Relaxed surfaces of ThFe2B2 (Fddd)

Miller indices refer to the conventional cell with roughly a = 5.8 Å, b = 8.8 Å, c = 9.8 Å. A slab's termination, or an adsorbate's site, needn't be the most stable one. Unless it was free, the lattice is the bulk crystal's, which may come from another functional.

A (111) slab (12 B, 12 Fe and 6 Th atoms), relaxed in r2SCAN:
30
Lattice="5.2422 0 0 -1.6748 5.5211 0 0 0 27.6745" pbc="T T F"
Th 4.075 1.069 7.95
B 2.728 3.476 8.289
Fe 1.395 2.122 8.5
B 1.807 0.417 9.324
Fe -1.135 4.378 9.317
Fe 1.456 4.46 9.413
B 0.108 2.921 9.728
Fe 0.387 1.158 10.607
B 2.791 5.105 10.743
Th 3.007 2.303 11.117
Th 0.373 4.487 12.154
B 0.668 1.543 12.528
Fe 2.982 5.506 12.712
B 3.311 3.772 13.622
Fe 2.039 2.218 13.805
Fe -0.582 2.332 13.87
B 3.388 0.778 14.053
Fe 2.042 4.565 14.962
B 0.789 3.006 15.147
Th 1.084 0.062 15.52
Th 3.692 2.246 16.558
B 2.233 4.966 16.932
Fe 1.07 3.391 17.068
B 1.348 1.629 17.946
Fe 0.001 0.089 18.261
Fe 2.592 0.171 18.357
B -0.35 4.133 18.351
Fe 0.062 2.428 19.174
B 3.971 1.073 19.385
Th 2.624 3.48 19.725

A (110) slab (20 B, 20 Fe and 10 Th atoms), relaxed in r2SCAN:
50
Lattice="5.2422 0 0 0 9.9012 0 0 0 27.1176" pbc="T T F"
B 1.703 1.313 8.093
B 4.324 8.589 8.093
Th 3.099 3.605 8.641
Th 0.477 6.296 8.641
Fe 3.071 0.072 8.65
Fe 0.45 9.829 8.65
Fe 0.369 2.505 8.77
Fe 2.99 7.396 8.77
B 4.39 1.193 9.588
B 1.769 8.708 9.588
B 0.768 3.718 10.225
B 3.389 6.183 10.225
Th 2.007 1.227 11.089
Fe 2.137 4.882 11.059
Fe 4.758 5.02 11.059
Th 4.628 8.674 11.089
Fe 4.655 2.431 11.152
Fe 2.034 7.471 11.152
B 3.445 3.742 11.986
B 0.824 6.159 11.986
B 4.972 1.241 12.705
B 2.351 8.66 12.705
Fe 1.093 0.065 13.559
Fe 3.714 2.554 13.559
Th 1.093 3.72 13.559
Th 3.714 6.181 13.559
Fe 1.093 7.347 13.559
Fe 3.714 9.837 13.559
B 2.455 1.241 14.413
B 5.077 8.66 14.413
B 3.982 3.742 15.132
B 1.361 6.159 15.132
Th 0.178 1.227 16.029
Fe 2.773 2.431 15.966
Fe 0.151 7.471 15.966
Th 2.799 8.674 16.029
Fe 0.048 4.882 16.058
Fe 2.669 5.02 16.058
B 1.417 3.718 16.893
B 4.038 6.183 16.893
B 3.038 1.193 17.53
B 0.417 8.708 17.53
Fe 1.817 2.505 18.347
Fe 4.438 7.396 18.347
Fe 4.357 0.072 18.467
Th 4.329 3.605 18.476
Th 1.708 6.296 18.476
Fe 1.735 9.829 18.467
B 0.482 1.313 19.024
B 3.103 8.589 19.024

A (101) slab (20 B, 20 Fe and 10 Th atoms), relaxed in r2SCAN:
50
Lattice="5.7696 0 0 0 8.6491 0 0 0 27.1328" pbc="T T F"
Fe 4.534 0.935 8.012
Fe 1.649 7.714 8.012
Th 2.707 3.161 8.514
Th 5.591 5.488 8.514
B 5.402 2.546 8.601
B 2.517 6.103 8.601
B 2.772 0.475 8.66
B 5.656 8.174 8.66
Fe 0.981 1.212 9.177
Fe 3.865 7.437 9.177
Fe 0.136 3.334 10.346
Fe 3.02 5.315 10.346
Th 4.234 1.072 10.973
B 1.273 1.755 11.04
B 4.158 6.894 11.04
Th 1.349 7.577 10.973
B 4.151 3.851 11.054
B 1.266 4.798 11.054
Fe 2.387 3.241 11.703
Fe 5.272 5.408 11.703
Fe 1.528 1.082 12.899
Fe 4.412 7.567 12.899
B 5.532 0.447 13.566
B 2.647 2.6 13.566
Th 5.532 3.236 13.566
Th 2.647 5.414 13.566
B 5.532 6.049 13.566
B 2.647 8.202 13.566
Fe 3.766 1.082 14.234
Fe 0.881 7.567 14.234
Fe 2.907 3.241 15.43
Fe 0.022 5.408 15.43
B 4.021 1.755 16.093
B 1.143 3.851 16.078
B 4.028 4.798 16.078
B 1.136 6.894 16.093
Th 1.06 1.072 16.16
Th 3.945 7.577 16.16
Fe 5.158 3.334 16.787
Fe 2.273 5.315 16.787
Fe 4.313 1.212 17.955
Fe 1.428 7.437 17.955
B 2.522 0.475 18.473
B 5.661 2.546 18.532
B 2.776 6.103 18.532
B 5.407 8.174 18.473
Th 2.587 3.161 18.618
Th 5.472 5.488 18.618
Fe 0.76 0.935 19.121
Fe 3.645 7.714 19.121

A (100) slab (16 B, 16 Fe and 8 Th atoms), relaxed in r2SCAN:
40
Lattice="6.5734 0 0 -0.8834 6.5138 0 0 0 25.9906" pbc="T T F"
Fe 4.073 0.932 7.941
Th 1.202 3.257 7.902
Fe 4.903 5.582 7.941
B 5.994 0.983 8.084
B 2.983 5.531 8.084
Th 1.643 0 9.313
Fe 5.561 2.499 9.251
Fe 3.416 4.015 9.251
B 3.484 2.065 9.365
B 5.492 4.448 9.365
Th 4.93 0 10.685
B 0.182 2.121 10.788
Fe 2.165 2.381 10.803
Fe 0.238 4.133 10.803
B 2.222 4.392 10.788
Th 4.488 3.257 12.226
Fe 0.651 0.856 12.253
B 2.632 1.145 12.283
B -0.229 5.369 12.283
Fe 1.752 5.658 12.253
Fe 3.938 0.856 13.738
B 5.919 1.145 13.708
B 3.058 5.369 13.708
Fe 5.039 5.658 13.738
Th 1.202 3.257 13.764
B 3.469 2.121 15.202
Fe 5.452 2.381 15.187
Fe 3.525 4.133 15.187
B 5.508 4.392 15.202
Th 1.643 0 15.305
B 0.198 2.065 16.626
B 2.206 4.448 16.626
Th 4.93 0 16.678
Fe 2.274 2.499 16.74
Fe 0.13 4.015 16.74
B 2.707 0.983 17.906
B -0.304 5.531 17.906
Fe 0.787 0.932 18.049
Fe 1.617 5.582 18.049
Th 4.488 3.257 18.089
